Relaxed structures from a DFT study of these cases:
- an O vacancy near the interface of amorphous SiO2 on amorphous InGaZnO4
- an O vacancy with added H and F near the interface of amorphous SiO2 on amorphous InGaZnO4

They can include metastable forms and reference structures, such as a clean host or a free molecule. Learned potentials proposed many of the starting structures, and made any amorphous part.

A periodic cell (FGa20HIn20O149Si35Zn20, charge +2), relaxed in r2SCAN:
246
Lattice="11 0 0 0 11 0 0 0 26.3236" pbc="T T T"
Si 9.321 10.073 0.136
O 4.751 10.262 0.099
O 7.631 9.955 0.246
O 6.736 1.878 0.359
O 9.786 0.537 0.484
O 4.668 3.722 0.545
O 1.576 7.458 0.511
Zn 8.856 2.138 0.553
Zn 0.466 5.78 0.583
Ga 6.28 0.156 0.732
O 2.171 2.494 0.739
O 2.091 10.4 0.814
In 5.421 5.769 0.887
O 9.557 6.006 0.997
O 6.641 7.449 1.151
O 10.027 9.021 1.184
In 8.628 7.565 1.869
Ga 0.936 8.724 1.874
Zn 3.027 3.867 1.959
In 1.879 0.989 2.187
O 9.098 3.212 2.15
O 1.089 4.724 2.202
O 6.042 10.829 2.508
O 4.321 5.404 2.664
Zn 4.603 9.405 2.659
O 2.729 8.462 2.826
Ga 10.725 3.6 2.858
O 0.008 7.468 3.083
O 0.731 10.248 3.148
O 6.043 2.857 3.199
O 3.493 10.95 3.34
O 0.507 2.032 3.404
Zn 7.888 2.455 3.389
O 3.176 2.565 3.462
O 8.181 8.57 3.644
Zn 3.692 7 3.716
Ga 5.572 4.529 3.776
Zn 7.415 10.309 3.834
O 7.034 5.646 3.874
Zn 0.839 5.899 3.88
In 5.02 1.236 4.003
Ga 2.245 9.832 4.146
O 8.559 0.849 4.235
O 5.15 8.257 4.239
O 10.388 4.507 4.509
In 10.633 0.602 4.676
Zn 6.86 7.439 4.796
In 9.98 8.157 4.758
O 2.445 6.141 4.948
Ga 2.519 2.196 5.152
In 8.438 4.954 5.304
O 6.199 10.948 5.291
O 1.722 0.556 5.445
O 4.81 4.627 5.465
O 7.301 3.212 5.67
O 2.667 9.016 5.702
O 8.598 6.961 5.822
O 10.517 9.827 5.758
O 4.223 1.889 5.926
Zn 5.054 9.377 5.926
O 0.225 6.973 6.098
O 1.836 3.552 6.299
Zn 10.816 3.617 6.335
Ga 3.162 4.952 6.256
In 7.864 1.219 6.354
O 10.043 1.83 6.361
Ga 1.94 7.511 6.483
Ga 5.678 3.551 6.742
O 6.215 7.999 6.901
O 9.4 4.787 7.296
In 2.007 10.463 7.278
O 3.219 6.434 7.407
Ga 10.048 6.599 7.497
Ga 4.506 0.996 7.645
O 6.121 1.905 7.649
Zn 9.995 9.811 7.609
O 4.259 10.167 7.558
O 8.119 10.512 7.579
O 3.945 3.9 7.87
O 6.453 4.932 7.865
Zn 5.237 6.648 7.933
Ga 7.527 8.786 7.917
O 1.582 8.555 8.13
O 2.731 1.262 8.27
O 9.23 8.073 8.286
Zn 10.293 1.615 8.371
Ga 2.331 3.051 8.383
O 0.288 10.951 8.455
O 8.449 2.281 8.57
Ga 7.983 4.102 8.616
O 0.471 6.084 8.742
O 0.508 3.191 8.774
In 2.328 6.996 9.412
Ga 6.802 1.587 9.464
O 4.418 7.652 9.491
O 5.043 0.745 9.646
Zn 4.805 4.095 9.729
Ga 10.882 4.658 9.712
O 6.898 8.979 9.696
In 4.77 9.662 9.737
O 9.032 4.947 9.931
Zn 0.814 9.611 9.946
O 6.583 3.377 10.149
O 3.06 3.09 10.23
H 6.722 7.534 10.256
O 2.717 10.096 10.48
O 3.645 5.571 10.571
In 2.985 1.112 10.701
O 6.566 6.619 10.689
O 10.282 10.43 10.888
O 7.516 0.765 10.97
In 8.327 9.799 10.997
O 1.403 8.018 11.088
Ga 8.219 5.976 11.203
O 0.67 4.949 11.372
Ga 4.787 6.867 11.352
O 9.688 2.54 11.559
Zn 2.535 4.319 11.627
O 9.177 7.376 11.761
Ga 10.55 0.945 11.929
O 4.787 8.712 11.944
O 1.315 1.549 12.08
In 7.627 2.62 12.053
In 0.242 6.941 12.442
O 3.823 0.412 12.499
F 7.76 4.743 12.488
In 2.758 9.226 12.615
Zn 10.739 3.772 12.654
O 5.645 2.535 12.867
O 7.613 9.487 12.922
O 4.614 6.203 13.098
Si 4.89 1.171 13.435
O 9.927 0.034 13.496
O 2.865 4.418 13.54
O 2.147 7.134 13.501
Ga 5.756 9.153 13.546
O 10.313 5.442 13.632
Zn 8.567 7.928 13.641
O 10.489 8.401 13.822
O 5.968 0.069 13.893
Si 3.221 6.013 13.908
O 1.388 10.295 13.883
Zn 7.928 0.149 14.016
O 8.249 2.069 14.091
In 1.817 1.499 14.172
O 10.92 2.606 14.183
O 6.592 7.681 14.345
Si 10.846 9.902 14.26
In 4.874 3.834 14.46
O 4.054 9.209 14.51
O 3.965 1.897 14.583
Si 9.524 2.52 15.025
O 6.377 5 15.066
Si 9.771 5.425 15.158
O 8.555 6.52 15.245
Si 6.882 6.47 15.395
O 3.563 5.84 15.517
O 9.17 3.998 15.569
O 10.393 10.041 15.817
O 10.98 5.799 16.139
Si 4.037 9.571 16.11
O 1.676 1.76 16.158
O 9.717 1.548 16.294
O 5.383 10.413 16.388
O 7.887 10.79 16.424
O 2.757 10.41 16.601
Si 9.495 0.018 16.738
O 4.359 3.739 16.777
O 6.532 6.97 16.892
Si 3.541 5.171 17.014
O 4.197 8.256 17.018
Si 6.493 0.168 17.235
O 6.173 1.772 17.198
Si 2.341 0.847 17.275
O 2.041 4.913 17.518
Si 0.531 5.528 17.622
Si 4.873 2.54 17.823
Si 5.272 7.36 17.826
O 3.674 1.492 17.971
O 4.406 6.001 18.09
O 0.585 6.99 18.302
O 9.831 10.742 18.276
O 1.299 0.631 18.488
O 10.576 4.534 18.464
O 6.541 10.644 18.76
O 5.877 8.097 19.142
Si 10.852 0.632 19.189
O 5.301 3.223 19.218
O 10.097 2.058 19.274
O 2.627 8.075 19.587
Si 10.357 3.569 19.749
Si 1.178 7.368 19.744
Si 5.935 9.587 19.838
O 4.391 9.918 20.212
O 3.145 4.011 20.419
O 0.203 8.39 20.523
O 0.688 3.493 20.644
Si 4.735 3.878 20.587
O 1.362 6.01 20.585
O 0.061 0.009 20.652
O 9.146 4.119 20.695
O 5.294 5.382 20.821
Si 3.363 8.833 20.821
Si 1.793 4.55 21.093
O 6.746 9.69 21.221
Si 0.62 9.696 21.402
O 2.227 9.645 21.638
O 4.096 7.68 21.715
O 5.075 2.966 21.873
Si 5.031 6.4 22.054
Si 8.868 3.95 22.283
O 6.494 6.931 22.441
O 7.608 2.989 22.531
O 1.925 4.655 22.691
Si 6.823 10.327 22.734
O 6.135 0.793 22.797
O 10.942 9.665 22.849
Si 6.158 2.392 22.929
O 8.927 7.993 22.857
O 10.219 3.422 22.992
O 8.417 10.564 23.003
O 8.553 5.375 23.052
Si 7.868 6.853 23.241
O 4.37 5.529 23.281
Si 9.473 9.422 23.428
O 6.176 9.369 23.844
Si 2.931 5.031 23.883
O 5.767 2.847 24.448
Si 10.607 3.417 24.569
O 2.377 6.327 24.699
O 0.763 2.319 24.827
O 2.99 3.678 24.794
O 7.595 6.907 24.85
O 9.641 9.407 25.024
O 2.848 9.065 25.072
O 3.018 0.901 25.153
O 10.936 4.901 25.186
O 9.159 3.144 25.294
Si 2.269 2.35 25.437
In 8.733 5.241 25.619
In 6.21 8.44 25.636
Si 2.769 7.548 25.691
Si 3.156 10.445 25.905
Si 5.954 3.186 26.023
O 6.885 4.524 26.248
O 4.326 7.253 26.161

A periodic cell (FGa20HIn20O149Si35Zn20, charge +2), relaxed in HSE06:
246
Lattice="11 0 0 0 11 0 0 0 26.3236" pbc="T T T"
O 4.764 10.29 0.042
Si 9.318 10.067 0.112
O 7.63 9.953 0.241
O 9.784 0.533 0.419
O 6.734 1.885 0.366
Zn 8.87 2.137 0.508
O 4.676 3.732 0.542
O 1.583 7.478 0.519
Zn 0.45 5.806 0.585
Ga 6.275 0.158 0.717
O 2.181 2.488 0.737
O 2.136 10.422 0.822
In 5.408 5.773 0.878
O 9.54 6.037 0.992
O 6.644 7.438 1.11
O 10.026 9.036 1.176
In 8.611 7.602 1.829
Ga 0.947 8.728 1.889
Zn 3.024 3.862 1.965
O 9.117 3.199 2.119
In 1.897 0.991 2.192
O 1.078 4.725 2.197
O 6.028 10.827 2.493
O 4.333 5.405 2.665
Zn 4.596 9.415 2.696
Ga 10.728 3.591 2.849
O 2.738 8.471 2.842
O 0.029 7.48 3.092
O 0.747 10.257 3.132
O 6.038 2.845 3.237
Zn 7.887 2.45 3.333
O 0.497 2.017 3.382
O 3.49 10.958 3.375
O 3.161 2.558 3.47
O 8.181 8.577 3.609
Zn 3.689 7 3.733
Ga 5.564 4.521 3.789
Zn 7.424 10.325 3.813
O 7.027 5.62 3.878
Zn 0.839 5.894 3.876
In 5.016 1.232 4.021
O 8.556 0.871 4.227
Ga 2.234 9.838 4.158
O 5.151 8.255 4.26
O 10.379 4.497 4.498
In 10.625 0.614 4.668
In 9.967 8.143 4.74
Zn 6.868 7.432 4.756
O 2.44 6.139 4.964
Ga 2.516 2.183 5.163
In 8.443 4.958 5.294
O 6.213 10.958 5.281
O 1.696 0.556 5.458
O 4.8 4.609 5.477
O 7.309 3.238 5.713
O 2.636 9.024 5.713
O 10.463 9.832 5.702
O 8.585 6.96 5.777
O 4.206 1.86 5.927
Zn 5.09 9.39 5.946
O 0.218 6.993 6.106
In 7.857 1.234 6.342
O 1.836 3.549 6.295
Zn 10.815 3.618 6.327
Ga 3.157 4.948 6.271
O 10.031 1.835 6.356
Ga 1.936 7.513 6.493
Ga 5.692 3.575 6.765
O 6.227 8.022 6.933
O 9.402 4.812 7.288
In 2.015 10.466 7.289
O 3.213 6.436 7.417
Ga 10.065 6.608 7.511
Zn 9.992 9.822 7.561
O 4.254 10.179 7.563
O 8.12 10.535 7.567
Ga 4.498 1.006 7.652
O 6.109 1.919 7.651
O 3.932 3.897 7.874
O 6.442 4.94 7.901
Zn 5.228 6.683 7.94
Ga 7.534 8.817 7.935
O 1.592 8.561 8.139
O 2.727 1.263 8.28
O 9.231 8.085 8.255
Zn 10.289 1.62 8.362
Ga 2.329 3.045 8.399
O 0.28 10.942 8.439
O 8.44 2.303 8.575
Ga 7.998 4.12 8.601
O 0.508 3.204 8.777
O 0.478 6.095 8.758
In 2.329 7.021 9.423
Ga 6.789 1.624 9.466
O 4.412 7.682 9.506
O 5.041 0.751 9.644
Zn 4.802 4.106 9.73
Ga 10.89 4.668 9.723
O 6.91 9.02 9.709
In 4.763 9.684 9.746
O 9.038 4.959 9.921
Zn 0.805 9.629 9.962
O 3.055 3.091 10.241
O 6.573 3.387 10.174
H 6.739 7.569 10.278
O 2.712 10.117 10.502
O 3.656 5.595 10.569
In 2.994 1.123 10.727
O 6.58 6.66 10.701
O 10.264 10.464 10.89
O 7.5 0.805 10.971
In 8.307 9.871 11.007
O 1.407 8.024 11.104
Ga 8.223 5.981 11.195
Ga 4.794 6.894 11.349
O 0.674 4.948 11.383
O 9.689 2.539 11.592
Zn 2.548 4.349 11.627
O 9.204 7.34 11.788
Ga 10.56 0.953 11.96
O 4.783 8.739 11.95
O 1.327 1.535 12.111
In 7.63 2.628 12.067
O 3.85 0.427 12.498
F 7.771 4.747 12.476
In 0.253 6.942 12.462
In 2.762 9.225 12.625
Zn 10.74 3.775 12.676
O 5.667 2.54 12.91
O 7.618 9.496 12.916
O 4.627 6.267 13.099
Si 4.902 1.176 13.45
O 9.94 0.027 13.513
O 2.926 4.445 13.535
O 2.159 7.14 13.507
Zn 8.575 7.931 13.634
Ga 5.76 9.159 13.551
O 10.35 5.439 13.662
O 10.498 8.403 13.833
O 5.975 0.07 13.902
Si 3.251 6.039 13.913
O 1.396 10.287 13.898
Zn 7.934 0.148 14.044
O 8.271 2.065 14.098
In 1.82 1.479 14.194
O 10.936 2.596 14.199
Si 10.853 9.897 14.276
O 6.613 7.708 14.372
In 4.873 3.827 14.483
O 4.065 9.225 14.522
O 3.96 1.899 14.582
Si 9.54 2.513 15.036
O 6.358 5.022 15.055
Si 9.78 5.421 15.174
O 8.558 6.505 15.238
Si 6.891 6.475 15.399
O 3.573 5.854 15.523
O 9.186 3.991 15.578
O 10.39 10.036 15.829
Si 4.059 9.58 16.121
O 1.688 1.734 16.171
O 10.968 5.81 16.169
O 9.729 1.543 16.304
O 5.392 10.439 16.398
O 7.894 10.805 16.451
O 2.778 10.401 16.629
Si 9.504 0.018 16.754
O 4.36 3.751 16.79
O 6.56 6.956 16.904
Si 3.55 5.189 17.018
O 4.24 8.264 17.017
O 6.177 1.786 17.222
Si 6.498 0.184 17.254
Si 2.355 0.837 17.294
O 2.05 4.94 17.52
Si 0.536 5.536 17.64
Si 4.873 2.551 17.838
Si 5.301 7.362 17.83
O 3.679 1.501 17.981
O 4.42 6.015 18.09
O 0.577 6.993 18.327
O 9.851 10.739 18.286
O 1.319 0.622 18.507
O 10.597 4.527 18.475
O 6.54 10.653 18.773
O 5.9 8.104 19.142
Si 10.872 0.623 19.201
O 5.293 3.231 19.232
O 10.124 2.05 19.281
O 2.621 8.086 19.596
Si 10.366 3.561 19.754
Si 1.182 7.367 19.762
Si 5.942 9.589 19.843
O 4.399 9.908 20.219
O 3.142 3.984 20.459
Si 4.732 3.871 20.607
O 1.387 6.006 20.585
O 0.211 8.378 20.554
O 0.685 3.5 20.664
O 9.14 4.098 20.681
O 0.073 10.996 20.661
O 5.277 5.378 20.832
Si 3.365 8.834 20.828
Si 1.793 4.549 21.113
O 6.755 9.702 21.22
Si 0.63 9.69 21.418
O 4.092 7.678 21.716
O 2.235 9.646 21.651
O 5.094 2.959 21.882
Si 5.022 6.401 22.058
Si 8.868 3.949 22.27
O 6.484 6.929 22.437
O 7.62 2.981 22.535
O 1.913 4.675 22.707
Si 6.836 10.329 22.733
O 6.15 0.792 22.815
O 8.923 7.992 22.83
Si 6.174 2.389 22.938
O 10.947 9.66 22.861
O 10.222 3.441 22.984
O 8.548 5.38 23.009
O 8.429 10.56 22.998
Si 7.869 6.849 23.215
O 4.357 5.539 23.286
Si 9.472 9.409 23.419
O 6.195 9.364 23.835
Si 2.923 5.045 23.893
O 5.783 2.85 24.453
Si 10.602 3.454 24.559
O 2.377 6.338 24.713
O 0.752 2.359 24.839
O 2.984 3.692 24.801
O 7.603 6.9 24.823
O 9.62 9.37 25.014
O 2.994 0.914 25.131
O 2.843 9.079 25.072
O 10.915 4.935 25.18
O 9.153 3.183 25.277
Si 2.261 2.362 25.436
In 8.723 5.26 25.627
In 6.215 8.437 25.615
Si 2.77 7.566 25.695
Si 3.165 10.465 25.889
Si 5.961 3.195 26.026
O 4.325 7.266 26.159
O 6.882 4.535 26.252

A periodic cell (FGa20HIn20O149Si35Zn20, charge +2), relaxed in HSE06:
246
Lattice="11 0 0 0 11 0 0 0 26.3236" pbc="T T T"
O 4.754 10.304 0.043
Si 9.324 10.079 0.099
O 7.633 9.966 0.206
O 9.785 0.539 0.442
O 6.731 1.897 0.418
Zn 8.872 2.143 0.51
O 1.565 7.484 0.52
O 4.661 3.748 0.571
Zn 0.436 5.806 0.576
Ga 6.276 0.157 0.714
O 2.157 2.495 0.726
O 2.128 10.426 0.822
In 5.395 5.798 0.896
O 9.528 6.043 0.987
O 6.63 7.467 1.118
O 10.012 9.036 1.167
In 8.603 7.607 1.831
Ga 0.928 8.726 1.887
Zn 3.015 3.863 1.953
O 9.113 3.202 2.123
In 1.888 0.995 2.183
O 1.067 4.731 2.196
O 6.027 10.81 2.489
O 4.324 5.414 2.677
Zn 4.589 9.404 2.688
O 2.723 8.466 2.843
Ga 10.722 3.594 2.855
O 0.005 7.484 3.091
O 0.731 10.252 3.132
O 6.031 2.841 3.241
Zn 7.876 2.436 3.314
O 0.496 2.019 3.385
O 3.158 2.547 3.449
O 3.486 10.948 3.368
O 8.167 8.559 3.627
Zn 3.672 6.998 3.743
Ga 5.547 4.514 3.792
Zn 7.413 10.312 3.816
O 7.011 5.613 3.907
Zn 0.822 5.9 3.873
In 5.012 1.22 4.012
Ga 2.227 9.834 4.15
O 8.541 0.862 4.219
O 5.139 8.249 4.261
O 10.364 4.498 4.503
In 10.61 0.607 4.654
In 9.96 8.153 4.746
Zn 6.856 7.419 4.781
O 2.418 6.14 4.968
Ga 2.503 2.177 5.137
In 8.422 4.931 5.309
O 6.202 10.948 5.282
O 1.685 0.548 5.435
O 4.767 4.588 5.469
O 7.276 3.215 5.728
O 2.609 9.022 5.717
O 10.425 9.845 5.725
O 8.6 6.939 5.801
O 4.191 1.844 5.915
Zn 5.083 9.378 5.939
O 0.209 7.024 6.111
In 7.85 1.222 6.345
O 10.024 1.822 6.339
O 1.82 3.531 6.269
Zn 10.804 3.609 6.33
Ga 3.127 4.933 6.263
Ga 1.926 7.511 6.51
Ga 5.649 3.544 6.757
O 6.211 7.995 6.923
O 9.383 4.79 7.294
In 1.974 10.464 7.261
O 3.188 6.415 7.418
Ga 10.009 6.61 7.471
Ga 4.471 0.974 7.636
Zn 9.957 9.826 7.593
O 4.253 10.148 7.569
O 8.073 10.525 7.596
O 6.069 1.88 7.662
O 3.905 3.872 7.863
O 6.404 4.928 7.875
Zn 5.21 6.653 7.944
Ga 7.502 8.795 7.945
O 1.628 8.579 8.186
O 2.718 1.218 8.27
Zn 10.281 1.612 8.345
O 9.202 8.083 8.264
Ga 2.315 2.998 8.396
O 0.274 10.935 8.448
O 8.424 2.269 8.526
Ga 7.933 4.08 8.606
O 0.492 3.202 8.733
O 0.446 6.106 8.717
Ga 6.789 1.548 9.437
In 2.315 6.973 9.423
O 4.393 7.621 9.524
Ga 10.829 4.67 9.648
O 5.025 0.695 9.709
Zn 4.787 4.053 9.719
O 6.862 8.952 9.721
In 4.726 9.62 9.708
O 8.983 4.947 9.903
Zn 0.858 9.622 9.981
O 6.587 3.352 10.09
O 3.059 3.047 10.209
H 6.647 7.498 10.314
O 3.61 5.541 10.584
O 2.803 10.099 10.707
In 3.049 1.113 10.829
O 6.525 6.592 10.753
O 10.25 10.388 10.848
O 7.567 0.748 10.911
In 8.303 9.775 10.994
O 1.415 7.995 11.106
Ga 8.202 5.96 11.198
O 0.591 4.965 11.306
Ga 4.757 6.742 11.44
O 9.681 2.554 11.529
Zn 2.446 4.271 11.564
O 9.167 7.348 11.752
Ga 10.498 0.925 11.854
O 1.226 1.552 11.945
In 7.666 2.601 11.976
O 4.734 8.525 12.07
In 0.229 6.903 12.412
F 7.725 4.743 12.493
Zn 10.762 3.776 12.646
O 5.725 2.656 12.718
In 2.71 9.04 12.718
O 3.609 0.986 12.873
O 7.61 9.457 12.922
O 4.561 5.777 13.147
O 9.902 0.024 13.437
O 2.466 4.282 13.474
O 2.197 7.003 13.475
O 5.946 0.102 13.645
Si 5.016 1.416 13.567
O 10.302 5.458 13.633
Zn 8.606 7.927 13.629
Ga 5.765 9.151 13.557
O 10.529 8.407 13.766
O 1.381 10.299 13.818
Si 3.08 5.725 13.918
Zn 7.902 0.159 13.996
In 1.823 1.56 14.002
O 8.235 2.083 14.081
O 10.9 2.581 14.143
Si 10.845 9.916 14.202
In 5.32 4.046 14.384
O 6.626 7.696 14.406
O 4.076 9.249 14.512
O 4.669 2.196 14.92
Si 9.52 2.533 15.001
Si 9.826 5.447 15.179
O 8.694 6.636 15.335
O 6.561 5.146 15.395
O 9.192 4.02 15.542
O 3.533 5.61 15.49
Si 7.038 6.637 15.565
O 10.388 10.053 15.756
O 1.986 1.857 15.953
O 0.075 5.741 16.132
Si 4.088 9.651 16.103
O 9.75 1.56 16.261
O 5.417 10.546 16.288
O 7.908 10.808 16.411
O 2.782 10.446 16.577
Si 9.517 0.03 16.701
O 4.449 3.761 17.006
O 6.68 7.212 17.021
O 4.3 8.371 17.038
Si 3.59 5.122 17.061
Si 6.524 0.186 17.246
Si 2.437 0.935 17.168
O 6.285 1.78 17.37
O 2.09 4.937 17.608
Si 0.577 5.527 17.643
Si 4.945 2.524 17.933
Si 5.32 7.441 17.872
O 3.743 1.458 17.987
O 4.454 6.088 18.019
O 9.877 10.763 18.232
O 1.261 0.836 18.264
O 0.586 7.004 18.295
O 10.588 4.552 18.468
O 6.528 10.54 18.719
Si 10.902 0.695 19.097
O 10.092 2.079 19.274
O 5.826 8.076 19.272
O 5.331 3.108 19.389
O 2.619 8.111 19.589
Si 10.344 3.589 19.749
Si 1.177 7.39 19.735
Si 5.918 9.593 19.881
O 4.384 9.942 20.268
O 3.128 4.002 20.45
O 0.229 0.038 20.52
O 0.196 8.408 20.51
O 1.373 6.034 20.574
O 0.661 3.533 20.664
Si 4.709 3.848 20.672
O 9.115 4.123 20.675
Si 3.358 8.837 20.839
O 5.27 5.357 20.862
Si 1.782 4.576 21.101
O 6.753 9.763 21.238
Si 0.634 9.727 21.355
O 4.076 7.672 21.721
O 2.22 9.619 21.676
O 4.994 2.994 22.008
Si 5.018 6.406 22.066
Si 8.835 3.974 22.262
O 6.479 6.952 22.432
O 7.562 3.034 22.527
O 1.915 4.703 22.697
O 8.91 8.033 22.839
O 10.884 9.769 22.763
Si 6.798 10.364 22.76
O 6.115 0.825 22.853
Si 6.137 2.42 22.985
O 10.181 3.442 22.977
O 8.547 5.411 23.007
O 8.382 10.601 23.056
Si 7.863 6.878 23.213
O 4.359 5.567 23.314
Si 9.459 9.46 23.405
O 6.143 9.378 23.836
Si 2.919 5.057 23.893
O 5.795 2.866 24.513
Si 10.577 3.46 24.548
O 2.362 6.34 24.726
O 0.734 2.369 24.823
O 2.972 3.699 24.797
O 7.591 6.917 24.823
O 9.676 9.413 24.996
O 2.975 0.919 25.126
O 2.831 9.084 25.075
O 10.891 4.94 25.17
O 9.131 3.189 25.276
Si 2.242 2.369 25.424
In 8.705 5.27 25.621
In 6.195 8.446 25.61
Si 2.754 7.573 25.699
Si 3.154 10.473 25.886
Si 5.96 3.209 26.08
O 4.309 7.278 26.172
O 6.879 4.551 26.309
